Relaxed structures from a DFT study of interstitial H in amorphous In-Zn oxide (In:Zn = 1:2)

They can include metastable forms and reference structures, such as a clean host or a free molecule. Learned potentials proposed many of the starting structures, and made any amorphous part.

A periodic cell (HIn24O84Zn48, charge +1), relaxed in r2SCAN:
157
Lattice="12.4378 0 0 0 12.4378 0 0 0 12.4378" pbc="T T T"
O 0.04 1.998 0.112
In 2.296 2.351 0.095
In 11.36 8.277 0.114
In 12.398 12.247 0.204
O 2.106 0.116 0.285
Zn 4.305 8.079 0.341
O 10.176 12.184 0.542
O 5.592 0.7 0.735
O 4.471 10.391 0.754
Zn 8.969 1.409 0.95
H 4.658 0.772 0.978
Zn 10.397 5.394 1.114
O 7.643 10.019 1.07
O 3.814 3.04 1.443
Zn 5.98 2.996 1.414
O 8.592 4.588 1.389
Zn 6.131 11.208 1.384
O 9.763 7.366 1.511
O 1.678 5.932 1.604
Zn 1.533 7.919 1.605
Zn 2.943 11.323 1.56
Zn 11.924 2.543 1.9
In 3.805 5.368 1.913
O 12.148 8.444 2.042
Zn 7.383 5.789 2.213
O 4.273 7.483 2.225
O 7.602 2.124 2.26
O 12.318 11.933 2.346
O 10.305 1.665 2.422
O 11.309 4.387 2.412
O 5.779 4.757 2.357
O 2.021 9.812 2.423
In 8.606 8.94 2.565
Zn 10.354 12.137 2.6
O 1.272 2.568 2.674
Zn 0.188 10.128 2.984
In 9.213 3.418 3.077
O 7.277 7.449 3.128
O 3.122 0.259 3.154
Zn 11.076 7.311 3.207
O 6.159 11.923 3.19
Zn 1.161 0.607 3.303
In 0.841 4.834 3.275
Zn 3.184 8.668 3.353
O 9.278 10.79 3.425
In 3.31 2.518 3.513
Zn 6.562 1.362 3.73
O 2.952 4.715 3.806
Zn 5.549 7.863 3.783
Zn 4.489 11.594 4.071
O 5.298 2.734 4.345
O 8.07 4.906 4.322
O 12.362 6.496 4.348
O 9.667 7.986 4.305
O 4.677 9.561 4.291
Zn 6.022 4.594 4.352
Zn 7.421 11.283 4.491
O 11.954 9.773 4.786
O 9.954 2.769 4.937
Zn 8.203 6.876 4.945
O 2.586 7.798 5.027
O 0.529 0.689 5.132
O 5.335 6.361 5.063
O 0.35 3.979 5.203
Zn 0.69 8.238 5.243
Zn 3.394 5.988 5.278
In 9.865 9.838 5.335
O 7.388 0.61 5.355
Zn 11.806 2.244 5.352
O 7.677 9.65 5.38
Zn 9.225 1.13 5.589
O 2.901 2.149 5.654
Zn 12.271 11.461 5.841
Zn 2.419 0.242 5.997
Zn 8.479 3.929 5.99
O 4.216 11.779 5.98
O 10.194 11.952 5.961
In 3.612 9.545 6.101
O 1.767 10.684 6.115
In 11.806 5.572 6.247
Zn 4.707 2.906 6.263
O 6.433 4.245 6.676
In 1.72 3.523 6.755
O 3.514 4.726 6.834
Zn 6.033 6.195 6.898
O 7.781 7.141 6.872
O 12.397 7.512 6.907
O 9.983 4.899 6.987
O 8.472 2.359 7.24
Zn 7.09 0.875 7.335
O 11.961 2.421 7.325
In 7.262 9.316 7.353
O 9.78 9.54 7.463
O 2.579 8.589 7.741
O 5.097 9.759 7.739
O 5.151 1.655 7.769
O 0.764 5.136 7.887
O 12.114 11.576 7.898
O 7.665 11.545 7.987
In 4.585 11.968 8.022
Zn 11.292 8.469 8.106
In 9.879 11.686 8.056
Zn 8.887 6.095 8.156
Zn 1.41 6.998 8.175
In 1.523 10.427 8.221
In 10.179 3.122 8.321
O 2.482 12.356 8.321
In 0.36 1.02 8.617
In 6.735 3.426 8.577
Zn 3.897 5.426 8.642
O 5.371 6.831 8.627
O 1.893 2.6 8.675
O 10.18 7.162 9.135
O 10.311 1.116 9.181
Zn 3.732 2.429 9.218
In 3.997 8.402 9.225
O 8.428 4.461 9.322
O 0.221 9.205 9.369
O 7.429 9.06 9.458
O 7.122 1.686 9.607
O 4.901 4.018 9.556
Zn 0.933 4.079 9.585
O 2.654 6.594 9.649
Zn 9.351 8.852 9.698
Zn 7.085 11.039 9.801
O 11.412 3.952 9.905
O 9.857 10.789 10.024
O 5.257 11.761 10.024
Zn 6.495 7.462 10.216
O 2.767 10.295 10.199
Zn 11.774 10.817 10.171
Zn 11.126 5.916 10.32
Zn 8.807 1.078 10.384
O 0.456 0.011 10.469
Zn 2.478 12.295 10.662
O 3.641 1.498 10.928
O 5.05 8.579 11.021
In 5.806 1.189 11.139
Zn 1.364 9.195 11.081
O 1.752 4.038 11.334
Zn 4.486 10.479 11.294
O 7.663 12.175 11.333
Zn 11.224 2.753 11.369
Zn 5.234 4.769 11.378
O 12.419 6.867 11.435
In 8.235 4.265 11.539
O 7.059 6.178 11.535
O 9.862 5.62 11.746
In 1.991 6.081 11.715
O 9.503 8.725 11.679
O 9.349 2.439 11.769
O 6.364 3.266 11.927
O 12.274 10.149 12.031
In 8.997 10.755 12.084
Zn 8.585 7.117 12.237
O 4.066 5.884 12.309
O 2.346 8.13 12.307

A periodic cell (HIn24O84Zn48, charge +1), relaxed in HSE06:
157
Lattice="12.4378 0 0 0 12.4378 0 0 0 12.4378" pbc="T T T"
O 0.048 2.006 0.116
In 2.302 2.351 0.062
In 11.362 8.293 0.108
In 12.402 12.259 0.204
O 2.098 0.132 0.276
Zn 4.288 8.028 0.32
O 10.183 12.185 0.53
O 5.606 0.734 0.732
O 4.477 10.427 0.746
Zn 8.978 1.428 0.949
H 4.675 0.805 0.968
Zn 10.377 5.415 1.139
O 7.672 10.039 1.078
O 3.769 3.034 1.441
Zn 5.993 3.003 1.409
O 8.591 4.587 1.407
Zn 6.136 11.21 1.391
O 9.765 7.382 1.504
O 1.67 5.921 1.609
Zn 1.531 7.91 1.593
Zn 2.941 11.335 1.557
Zn 11.927 2.561 1.897
In 3.784 5.36 1.913
O 12.146 8.443 2.026
Zn 7.37 5.777 2.231
O 4.251 7.475 2.224
O 7.61 2.135 2.272
O 5.757 4.756 2.347
O 12.324 11.93 2.338
O 10.305 1.67 2.414
O 11.311 4.395 2.418
O 2.025 9.798 2.408
In 8.612 8.939 2.56
Zn 10.362 12.134 2.583
O 1.24 2.574 2.748
Zn 0.198 10.123 2.975
In 9.221 3.414 3.082
O 7.277 7.46 3.118
O 3.112 0.256 3.165
Zn 11.091 7.34 3.227
O 6.155 11.918 3.2
Zn 1.15 0.609 3.318
In 0.833 4.833 3.289
Zn 3.19 8.684 3.363
O 9.286 10.783 3.424
In 3.292 2.52 3.511
Zn 6.563 1.359 3.729
O 2.941 4.716 3.799
Zn 5.54 7.848 3.769
Zn 4.49 11.592 4.084
O 5.282 2.727 4.328
Zn 6.018 4.581 4.341
O 8.067 4.897 4.324
O 9.658 8.001 4.295
O 4.678 9.552 4.312
O 12.355 6.485 4.363
Zn 7.446 11.294 4.483
O 11.951 9.766 4.78
O 9.963 2.762 4.931
Zn 8.2 6.883 4.937
O 2.589 7.805 5.035
O 5.342 6.349 5.054
O 0.534 0.676 5.154
O 0.367 3.989 5.23
O 7.402 0.619 5.348
Zn 3.401 5.991 5.265
Zn 0.692 8.235 5.265
In 9.866 9.84 5.336
Zn 11.828 2.255 5.369
O 7.691 9.668 5.398
Zn 9.234 1.131 5.604
O 2.903 2.157 5.652
Zn 12.269 11.447 5.853
Zn 2.415 0.241 5.995
Zn 8.495 3.925 5.992
O 4.196 11.767 5.994
O 10.195 11.944 5.972
In 3.607 9.545 6.108
O 1.762 10.658 6.133
Zn 4.718 2.883 6.254
In 11.822 5.564 6.264
O 6.433 4.225 6.689
In 1.749 3.536 6.754
O 3.517 4.739 6.832
Zn 6.044 6.179 6.888
O 7.78 7.14 6.868
O 12.399 7.496 6.92
O 10.002 4.893 6.992
O 8.477 2.363 7.248
Zn 7.091 0.877 7.325
O 11.951 2.41 7.344
In 7.259 9.322 7.349
O 9.798 9.543 7.459
O 5.095 9.758 7.734
O 5.151 1.622 7.759
O 2.588 8.594 7.754
O 0.779 5.129 7.886
O 12.118 11.575 7.912
O 7.675 11.549 7.979
In 4.567 11.955 8.029
Zn 8.905 6.095 8.148
Zn 11.299 8.465 8.111
In 9.88 11.679 8.057
Zn 1.419 6.994 8.181
In 1.525 10.422 8.227
In 10.181 3.111 8.324
O 2.475 12.346 8.323
In 0.369 1.011 8.601
In 6.744 3.429 8.584
Zn 3.904 5.424 8.643
O 5.369 6.83 8.616
O 1.898 2.59 8.655
O 10.177 7.17 9.144
O 10.285 1.109 9.17
Zn 3.741 2.419 9.204
In 4.004 8.389 9.212
O 8.423 4.459 9.325
O 7.425 9.062 9.44
O 0.226 9.216 9.37
O 4.907 4.011 9.549
O 7.099 1.697 9.617
Zn 0.923 4.056 9.572
O 2.66 6.592 9.654
Zn 9.343 8.865 9.697
Zn 7.082 11.049 9.782
O 11.406 3.945 9.902
O 9.859 10.793 10.021
O 5.252 11.761 10.017
Zn 6.49 7.465 10.204
O 2.762 10.31 10.203
Zn 11.777 10.832 10.166
Zn 11.111 5.914 10.334
Zn 8.79 1.086 10.379
O 0.443 0.041 10.466
Zn 2.463 12.301 10.655
O 3.648 1.499 10.92
O 5.034 8.568 11.007
In 5.801 1.182 11.137
Zn 1.369 9.21 11.084
O 1.753 4.037 11.323
Zn 4.482 10.464 11.289
O 7.662 12.164 11.322
Zn 11.217 2.744 11.367
Zn 5.232 4.766 11.375
In 8.231 4.272 11.538
O 7.069 6.191 11.527
O 12.405 6.861 11.457
In 1.977 6.072 11.712
O 9.514 8.743 11.68
O 9.34 2.447 11.763
O 9.853 5.602 11.757
O 6.372 3.277 11.926
O 12.277 10.162 12.027
In 9.002 10.766 12.077
Zn 8.606 7.12 12.223
O 4.05 5.869 12.313
O 2.335 8.111 12.293

A periodic cell (In24O84Zn48), relaxed in r2SCAN:
156
Lattice="12.4378 0 0 0 12.4378 0 0 0 12.4378" pbc="T T T"
In 2.314 2.312 0.039
O 0.036 2.004 0.107
In 11.365 8.283 0.118
In 12.373 12.249 0.21
O 2.066 0.11 0.282
Zn 4.304 8.072 0.335
O 10.16 12.193 0.532
O 5.713 0.819 0.74
O 4.5 10.423 0.751
Zn 8.908 1.419 0.975
Zn 10.388 5.418 1.13
O 7.613 10.085 1.077
Zn 6.134 11.432 1.316
Zn 5.881 2.76 1.354
O 3.694 3.085 1.436
O 8.598 4.602 1.394
O 9.777 7.396 1.506
O 1.657 5.935 1.602
Zn 1.547 7.925 1.604
Zn 3.022 11.411 1.557
Zn 11.918 2.552 1.893
In 3.778 5.331 1.894
O 12.168 8.45 2.04
Zn 7.275 5.761 2.089
O 4.262 7.46 2.213
O 7.626 2.146 2.334
O 5.746 4.656 2.291
O 10.301 1.673 2.41
O 11.298 4.396 2.417
O 2.047 9.85 2.397
O 12.286 11.933 2.354
In 8.546 8.955 2.545
Zn 10.324 12.148 2.594
O 1.197 2.567 2.791
Zn 0.219 10.137 2.974
In 9.207 3.429 3.092
O 7.252 7.405 3.059
O 3.071 0.261 3.195
Zn 11.068 7.352 3.213
O 6.135 11.941 3.216
Zn 1.114 0.599 3.33
In 0.821 4.837 3.289
Zn 3.192 8.689 3.324
O 9.252 10.797 3.421
In 3.275 2.503 3.506
Zn 6.545 1.367 3.751
O 2.93 4.716 3.807
Zn 5.545 7.845 3.765
Zn 4.468 11.589 4.06
O 5.263 2.731 4.346
Zn 6.006 4.569 4.276
O 9.618 7.985 4.279
O 4.686 9.544 4.284
O 8.043 4.875 4.351
O 12.337 6.506 4.354
Zn 7.39 11.289 4.5
O 11.921 9.761 4.756
O 9.951 2.755 4.949
Zn 8.179 6.833 4.899
O 5.339 6.329 5.035
O 2.582 7.796 4.996
O 0.517 0.67 5.176
O 0.327 3.996 5.229
Zn 0.692 8.259 5.245
Zn 3.386 5.992 5.258
In 9.836 9.835 5.31
O 7.362 0.609 5.391
Zn 11.804 2.243 5.358
O 7.647 9.637 5.354
Zn 9.201 1.125 5.596
O 2.885 2.159 5.663
Zn 12.245 11.432 5.838
Zn 2.393 0.241 6.009
Zn 8.446 3.908 6.011
O 4.168 11.748 5.97
O 10.175 11.943 5.96
In 3.602 9.525 6.083
O 1.725 10.607 6.087
Zn 4.702 2.907 6.26
In 11.785 5.584 6.258
O 6.399 4.213 6.714
In 1.712 3.538 6.758
O 3.487 4.758 6.831
O 7.764 7.114 6.843
Zn 6.016 6.161 6.884
O 12.395 7.521 6.905
O 9.968 4.889 6.995
O 8.462 2.354 7.259
O 11.945 2.409 7.334
In 7.259 9.282 7.329
Zn 7.077 0.874 7.382
O 9.76 9.518 7.433
O 2.584 8.566 7.732
O 5.094 9.736 7.718
O 5.112 1.629 7.756
O 0.735 5.138 7.907
O 12.095 11.552 7.897
O 7.653 11.514 7.965
In 4.563 11.95 8.007
Zn 11.272 8.468 8.098
In 9.86 11.669 8.054
Zn 8.862 6.086 8.151
Zn 1.393 6.997 8.189
In 1.509 10.399 8.197
O 2.442 12.341 8.239
In 10.171 3.108 8.327
In 0.369 0.999 8.595
In 6.708 3.429 8.625
Zn 3.875 5.427 8.646
O 5.371 6.811 8.625
O 1.881 2.594 8.664
O 10.17 7.147 9.124
O 10.282 1.1 9.182
Zn 3.729 2.389 9.186
In 4.005 8.396 9.212
O 8.4 4.474 9.341
O 7.423 9.014 9.434
O 0.22 9.181 9.361
O 7.068 1.652 9.594
O 4.85 4.006 9.553
Zn 0.912 4.06 9.588
O 2.645 6.604 9.654
Zn 9.343 8.835 9.701
Zn 7.058 10.984 9.767
O 11.391 3.934 9.917
O 9.874 10.751 10
O 5.237 11.725 9.994
Zn 6.484 7.436 10.229
O 2.754 10.299 10.178
Zn 11.78 10.812 10.158
Zn 11.112 5.904 10.318
Zn 8.769 1.073 10.373
O 0.449 0.009 10.457
Zn 2.457 12.261 10.689
O 3.607 1.458 10.883
O 5.042 8.577 11.013
Zn 1.364 9.196 11.074
In 5.793 1.126 11.183
O 7.679 12.106 11.244
O 1.757 4.034 11.318
Zn 4.482 10.478 11.304
Zn 11.183 2.73 11.381
Zn 5.172 4.726 11.395
O 12.407 6.865 11.428
In 8.212 4.277 11.571
O 7.059 6.215 11.595
In 1.972 6.078 11.713
O 9.508 8.729 11.677
O 9.307 2.424 11.773
O 9.858 5.619 11.752
O 6.352 3.302 11.898
O 12.273 10.15 12.022
In 8.991 10.75 12.079
O 4.047 5.895 12.295
Zn 8.597 7.131 12.251
O 2.342 8.131 12.3

A periodic cell (HIn24O84Zn48, net moment 1 μB), relaxed in r2SCAN:
157
Lattice="12.4378 0 0 0 12.4378 0 0 0 12.4378" pbc="T T T"
O 0.007 1.966 0.121
In 2.3 2.339 0.094
Zn 4.384 7.657 0.09
O 2.083 0.178 0.227
In 11.422 8.268 0.217
In 12.406 12.198 0.189
O 10.299 12.021 0.462
O 6.508 0.885 0.709
H 7.154 7.294 0.835
O 4.565 10.731 0.897
Zn 8.402 1.525 1.038
O 7.654 10.057 1.108
Zn 10.321 5.459 1.165
Zn 5.882 2.959 1.432
O 8.506 4.685 1.409
Zn 6.354 11.505 1.386
O 3.764 3.016 1.511
O 9.875 7.432 1.598
Zn 2.92 11.67 1.633
O 1.667 5.924 1.652
Zn 1.801 7.967 1.811
Zn 11.772 2.485 1.874
In 3.724 5.315 1.963
Zn 7.198 5.958 2.009
O 4.3 7.513 2.074
O 12.338 8.439 2.103
O 10.046 1.671 2.244
O 5.713 4.819 2.349
Zn 4.057 9.443 2.344
O 11.232 4.357 2.403
O 2.186 9.95 2.386
O 12.302 11.953 2.365
Zn 10.276 12.155 2.451
O 7.433 2.437 2.605
In 8.525 8.947 2.632
O 1.137 2.594 2.721
Zn 0.343 10.164 2.992
In 9.181 3.511 3.115
Zn 11.124 7.418 3.242
O 7.188 7.46 3.247
O 3.046 0.354 3.291
In 0.756 4.802 3.297
O 6.15 12.055 3.251
Zn 1.032 0.68 3.364
O 9.256 10.832 3.419
In 3.223 2.545 3.603
O 2.867 4.696 3.85
Zn 5.356 7.747 3.838
Zn 6.498 1.459 3.95
Zn 4.509 11.693 4.122
O 4.747 9.606 4.173
Zn 6.059 4.581 4.305
O 9.649 8.003 4.314
O 8.067 4.913 4.43
O 12.308 6.456 4.371
O 5.186 2.811 4.454
Zn 7.41 11.321 4.509
O 11.991 9.752 4.758
O 9.95 2.723 4.921
Zn 8.203 6.855 4.946
O 2.596 7.747 5.024
O 5.264 6.274 5.086
O 0.478 0.702 5.2
Zn 0.733 8.183 5.198
O 0.329 3.98 5.274
Zn 3.305 5.97 5.334
O 7.694 9.668 5.339
In 9.889 9.869 5.296
Zn 11.771 2.256 5.413
O 7.353 0.596 5.478
Zn 9.204 1.112 5.621
O 2.84 2.137 5.75
Zn 12.263 11.436 5.849
In 3.525 9.48 5.914
Zn 2.407 0.234 5.991
Zn 8.465 3.891 6.04
O 4.188 11.738 5.992
O 10.195 11.948 6
O 1.756 10.724 6.109
In 11.8 5.576 6.303
Zn 4.651 2.955 6.36
O 6.422 4.211 6.754
In 1.654 3.493 6.86
O 3.453 4.694 6.888
Zn 6.01 6.149 6.892
O 7.755 7.114 6.875
O 12.425 7.505 6.899
O 9.983 4.865 7.018
O 8.503 2.33 7.277
In 7.287 9.287 7.297
O 11.951 2.431 7.391
O 9.793 9.494 7.404
Zn 7.108 0.857 7.466
O 2.598 8.605 7.699
O 5.123 9.729 7.682
O 5.119 1.606 7.812
O 12.129 11.535 7.909
O 0.728 5.137 7.994
O 7.679 11.48 7.988
In 4.611 11.888 8.027
Zn 8.873 6.07 8.146
Zn 11.294 8.461 8.077
In 9.885 11.61 8.084
Zn 1.38 7.046 8.249
In 1.546 10.404 8.211
In 10.16 3.113 8.385
O 2.542 12.285 8.437
In 6.709 3.404 8.64
O 5.311 6.815 8.591
In 0.274 0.985 8.684
Zn 3.82 5.437 8.678
O 1.849 2.532 8.774
O 10.208 7.108 9.101
O 10.345 1.077 9.227
Zn 3.727 2.341 9.235
In 4.016 8.456 9.181
O 8.425 4.436 9.339
O 0.296 9.104 9.345
O 7.474 8.966 9.397
O 4.838 3.992 9.526
O 7.136 1.638 9.612
Zn 0.866 4.029 9.654
O 2.645 6.646 9.707
Zn 9.385 8.758 9.73
Zn 7.034 10.889 9.762
O 11.348 3.91 10.012
O 9.959 10.648 9.988
Zn 6.51 7.412 10.072
O 5.247 11.681 10.081
Zn 11.847 10.699 10.192
O 2.838 10.206 10.261
Zn 8.828 1.002 10.427
Zn 11.076 5.895 10.366
O 0.489 12.354 10.474
Zn 2.535 12.269 10.606
O 3.731 1.471 10.985
O 5.115 8.561 11.005
Zn 1.438 9.117 11.118
In 5.872 1.097 11.197
O 7.764 11.98 11.155
Zn 5.197 4.7 11.323
O 6.982 6.087 11.347
O 1.733 4.015 11.373
Zn 4.486 10.403 11.435
Zn 11.101 2.662 11.453
O 12.375 6.822 11.485
In 8.215 4.244 11.558
O 9.532 8.636 11.705
O 9.226 2.387 11.832
O 9.768 5.679 11.776
In 1.898 6.052 11.783
O 6.336 3.292 11.939
O 12.372 10.063 12.037
In 9.044 10.664 12.066
O 4.001 5.728 12.311
Zn 8.494 7.114 12.306
O 2.41 8.063 12.371

A periodic cell (HIn24O84Zn48, net moment 1 μB), relaxed in HSE06:
157
Lattice="12.4378 0 0 0 12.4378 0 0 0 12.4378" pbc="T T T"
O 0.013 2.006 0.08
In 2.271 2.323 0.139
Zn 4.285 7.701 0.088
O 2.085 0.193 0.226
In 11.508 8.29 0.233
In 12.418 12.218 0.177
O 10.324 12.061 0.454
O 6.527 0.902 0.699
O 4.586 10.736 0.894
Zn 8.419 1.539 1.036
Zn 10.366 5.421 1.121
O 7.691 10.053 1.078
O 8.552 4.663 1.423
Zn 6.376 11.513 1.389
O 3.768 3.042 1.486
Zn 5.909 2.99 1.457
O 1.694 5.9 1.647
O 9.861 7.422 1.585
Zn 2.937 11.673 1.621
Zn 11.8 2.498 1.849
Zn 1.832 7.953 1.862
In 3.75 5.322 1.965
O 4.244 7.527 2.07
O 12.352 8.423 2.125
O 10.079 1.679 2.25
O 12.329 11.954 2.342
O 11.268 4.357 2.399
O 5.708 4.816 2.417
Zn 7.369 5.771 2.392
Zn 4.075 9.468 2.357
O 2.202 9.957 2.385
Zn 10.315 12.16 2.449
O 7.467 2.446 2.612
In 8.542 8.99 2.635
O 1.171 2.589 2.686
Zn 0.359 10.166 2.991
In 9.234 3.478 3.123
O 7.196 7.501 3.177
O 3.076 0.366 3.279
Zn 1.065 0.674 3.346
In 0.774 4.806 3.3
Zn 11.12 7.416 3.255
O 6.179 12.051 3.26
O 9.271 10.854 3.424
In 3.233 2.55 3.592
O 2.877 4.694 3.839
Zn 5.367 7.741 3.806
Zn 6.523 1.46 3.945
Zn 4.535 11.691 4.127
O 4.751 9.593 4.183
O 9.647 8.042 4.295
Zn 5.991 4.566 4.404
O 8.061 4.967 4.386
O 12.292 6.433 4.381
O 5.176 2.776 4.462
Zn 7.452 11.354 4.529
O 11.993 9.761 4.76
O 9.95 2.76 4.951
Zn 8.184 6.946 4.963
O 2.573 7.754 5.019
O 5.265 6.308 5.106
O 0.484 0.697 5.167
Zn 0.707 8.169 5.207
O 0.346 3.984 5.273
Zn 3.301 5.98 5.325
In 9.903 9.89 5.299
Zn 11.796 2.258 5.388
O 7.723 9.693 5.364
O 7.381 0.632 5.49
Zn 9.218 1.144 5.664
O 2.829 2.133 5.745
In 3.499 9.478 5.888
Zn 12.272 11.447 5.855
Zn 2.423 0.226 5.979
Zn 8.464 3.945 6.044
O 4.183 11.688 5.99
O 10.205 11.968 6.015
O 1.753 10.732 6.128
In 11.81 5.558 6.316
Zn 4.635 2.907 6.365
O 6.428 4.223 6.739
In 1.662 3.491 6.857
O 3.446 4.696 6.869
Zn 6.013 6.173 6.913
O 7.745 7.148 6.883
O 12.422 7.48 6.908
O 9.98 4.889 7.062
O 8.504 2.397 7.328
In 7.305 9.309 7.311
O 11.952 2.417 7.361
O 9.818 9.511 7.4
Zn 7.113 0.894 7.48
O 2.614 8.624 7.695
O 5.159 9.704 7.706
O 5.128 1.534 7.774
O 12.147 11.547 7.92
O 0.746 5.121 7.993
O 7.699 11.505 7.991
In 4.64 11.826 8.016
Zn 11.312 8.467 8.075
In 9.897 11.61 8.08
Zn 8.86 6.114 8.181
Zn 1.385 7.051 8.248
In 1.568 10.425 8.217
In 10.215 3.113 8.341
O 2.603 12.278 8.458
O 5.325 6.777 8.649
In 0.234 0.992 8.694
In 6.672 3.465 8.659
Zn 3.796 5.427 8.67
O 1.811 2.494 8.754
Zn 3.691 2.179 9.146
O 10.221 7.138 9.119
O 10.357 1.108 9.231
In 4.017 8.442 9.169
O 0.32 9.121 9.343
O 4.721 3.891 9.445
O 8.209 4.638 9.435
O 7.504 8.965 9.417
O 7.104 1.706 9.633
Zn 0.901 4.009 9.666
O 2.639 6.656 9.713
Zn 9.413 8.793 9.749
Zn 7.067 10.905 9.758
O 11.363 3.904 9.985
O 9.975 10.685 9.978
Zn 6.486 7.456 10.094
O 5.277 11.685 10.081
Zn 11.861 10.706 10.191
O 2.867 10.221 10.262
Zn 8.807 1.053 10.398
Zn 11.054 5.886 10.366
O 0.496 12.369 10.473
Zn 2.54 12.284 10.603
O 3.764 1.503 10.998
O 5.08 8.555 11.008
Zn 1.472 9.17 11.113
O 7.792 12.007 11.143
In 5.881 1.074 11.201
O 1.941 4.019 11.326
Zn 4.634 4.224 11.33
Zn 11.052 2.653 11.425
Zn 4.522 10.417 11.424
In 8.127 4.272 11.6
O 12.34 6.732 11.567
O 7.04 6.414 11.705
O 9.65 8.717 11.72
O 9.182 2.428 11.822
O 9.731 5.626 11.752
In 1.889 6.053 11.806
O 6.253 3.383 11.953
O 12.407 10.089 12.039
In 9.075 10.715 12.065
H 6.244 6.273 12.238
O 4.077 5.734 12.31
Zn 8.7 7.204 12.389
O 2.344 8.05 12.377

A periodic cell (HIn24O84Zn48, charge -1), relaxed in r2SCAN:
157
Lattice="12.4378 0 0 0 12.4378 0 0 0 12.4378" pbc="T T T"
O 0.005 1.962 0.123
In 2.302 2.342 0.093
Zn 4.402 7.641 0.089
O 2.086 0.181 0.235
In 12.412 12.195 0.197
In 11.415 8.257 0.251
O 10.31 12.016 0.459
O 6.516 0.874 0.71
H 7.102 7.365 0.806
O 4.58 10.734 0.893
Zn 8.388 1.534 1.042
O 7.679 10.082 1.137
Zn 10.256 5.51 1.192
Zn 5.889 2.986 1.424
O 8.481 4.68 1.423
Zn 6.371 11.505 1.392
O 3.76 3.011 1.518
O 1.666 5.91 1.642
Zn 2.939 11.682 1.636
O 9.935 7.458 1.656
Zn 1.85 7.968 1.819
Zn 11.754 2.494 1.87
Zn 7.155 6.041 1.891
In 3.718 5.304 1.953
O 4.258 7.52 2.083
O 12.4 8.442 2.112
O 10.032 1.665 2.238
O 5.713 4.847 2.317
Zn 4.087 9.456 2.349
O 11.222 4.367 2.384
O 2.22 9.98 2.404
O 12.3 11.953 2.372
Zn 10.267 12.146 2.448
O 7.416 2.438 2.612
In 8.524 8.907 2.632
O 1.126 2.592 2.719
Zn 0.369 10.168 2.992
In 9.166 3.521 3.111
O 3.048 0.366 3.298
In 0.745 4.798 3.284
O 7.208 7.444 3.312
Zn 11.16 7.449 3.269
O 6.141 12.056 3.254
Zn 1.032 0.684 3.363
O 9.26 10.817 3.423
In 3.223 2.55 3.611
O 2.856 4.695 3.844
Zn 5.372 7.738 3.837
Zn 6.487 1.461 3.958
Zn 4.505 11.69 4.127
O 4.76 9.6 4.186
Zn 6.085 4.596 4.251
O 12.336 6.454 4.38
O 9.673 7.994 4.355
O 5.188 2.833 4.453
O 8.072 4.889 4.462
Zn 7.414 11.319 4.496
O 12 9.755 4.757
O 9.958 2.708 4.901
Zn 8.212 6.841 4.953
O 2.602 7.749 5.039
O 5.254 6.251 5.075
O 0.484 0.702 5.203
Zn 0.741 8.192 5.208
O 0.33 3.972 5.269
Zn 3.302 5.964 5.327
In 9.89 9.866 5.299
Zn 11.768 2.252 5.413
O 7.7 9.684 5.358
O 7.348 0.592 5.476
Zn 9.201 1.106 5.617
O 2.848 2.134 5.756
Zn 12.264 11.436 5.849
In 3.532 9.481 5.922
Zn 2.41 0.233 5.993
O 4.186 11.735 5.995
O 10.2 11.946 6.003
Zn 8.466 3.867 6.054
O 1.758 10.724 6.115
In 11.807 5.576 6.296
Zn 4.668 2.974 6.365
O 6.425 4.197 6.787
In 1.652 3.484 6.859
O 3.445 4.688 6.882
Zn 6.011 6.139 6.87
O 7.757 7.103 6.892
O 12.425 7.506 6.905
O 9.996 4.86 7.005
O 8.529 2.299 7.263
In 7.29 9.285 7.302
O 11.951 2.427 7.394
O 9.799 9.496 7.411
Zn 7.108 0.866 7.468
O 2.59 8.612 7.706
O 5.121 9.737 7.689
O 5.117 1.596 7.81
O 12.131 11.539 7.91
O 0.731 5.132 7.988
O 7.683 11.486 7.994
In 4.617 11.89 8.031
Zn 8.883 6.05 8.147
Zn 11.291 8.456 8.085
In 9.886 11.608 8.088
In 1.542 10.408 8.217
Zn 1.378 7.044 8.251
In 10.164 3.112 8.392
O 2.546 12.281 8.442
O 5.272 6.833 8.536
In 0.266 0.985 8.697
In 6.713 3.42 8.677
Zn 3.817 5.437 8.668
O 1.843 2.527 8.778
O 10.207 7.103 9.105
O 10.357 1.074 9.24
Zn 3.725 2.336 9.233
In 4.006 8.456 9.186
O 8.496 4.375 9.311
O 7.473 8.968 9.396
O 0.294 9.106 9.351
O 4.82 3.983 9.513
O 7.138 1.632 9.608
Zn 0.867 4.035 9.655
O 2.635 6.641 9.708
Zn 9.384 8.749 9.746
Zn 7.038 10.893 9.765
O 11.356 3.92 10.029
Zn 6.51 7.39 10.017
O 9.96 10.642 9.989
O 5.25 11.682 10.09
Zn 11.843 10.691 10.209
O 2.836 10.205 10.273
Zn 8.831 1.003 10.432
Zn 11.053 5.898 10.399
O 0.494 12.343 10.48
Zn 2.542 12.263 10.612
O 3.725 1.465 10.985
O 5.123 8.549 10.997
O 6.923 5.948 11.136
Zn 1.431 9.11 11.128
In 5.871 1.111 11.207
O 7.777 11.977 11.156
Zn 5.25 4.755 11.288
O 1.727 4.013 11.376
Zn 4.497 10.391 11.436
Zn 11.098 2.667 11.462
O 12.373 6.827 11.494
In 8.207 4.251 11.554
O 9.524 8.628 11.718
O 9.223 2.392 11.832
O 9.717 5.724 11.786
In 1.897 6.052 11.788
O 6.321 3.267 11.93
O 12.367 10.054 12.049
In 9.047 10.658 12.076
Zn 8.373 7.14 12.244
O 3.998 5.72 12.306
O 2.422 8.064 12.367
